Relaxed structures from a DFT study of gaseous ZrCl(OH)2; name: chlorodihydroxozirconium

They can include metastable forms and fragments. An ion may have rearranged or come apart. Learned potentials proposed many of the starting structures.

The neutral form of ZrCl(OH)2 (1 Cl, 2 H, 2 O and 1 Zr atoms, doublet), relaxed in ωB97X-D3(BJ):
6
pbc="F F F"
Zr -0.396 -0.037 -0.136
Cl -2.635 -0.246 -0.902
O 0.042 -0.485 1.677
H 0.321 -0.691 2.565
O 0.974 0.58 -1.328
H 1.694 0.879 -1.877

The cation of ZrCl(OH)2 (1 Cl, 2 H, 2 O and 1 Zr atoms, charge +1, singlet), relaxed in ωB97X-D3(BJ):
6
pbc="F F F"
Zr -0.414 -0.494 -0.298
Cl -2.453 0.493 -0.598
O 0.033 -0.644 1.499
H 0.322 -0.542 2.411
O 0.911 0.32 -1.313
H 1.601 0.867 -1.7

The anion of ZrCl(OH)2 (1 Cl, 2 H, 2 O and 1 Zr atoms, charge -1, singlet), relaxed in ωB97X-D3(BJ):
6
pbc="F F F"
Zr -0.404 -0.004 -0.146
Cl -2.336 -0.403 -1.57
O 0.006 -1.188 1.395
H 0.749 -1.791 1.273
O 0.579 1.719 -0.228
H 1.406 1.667 -0.724
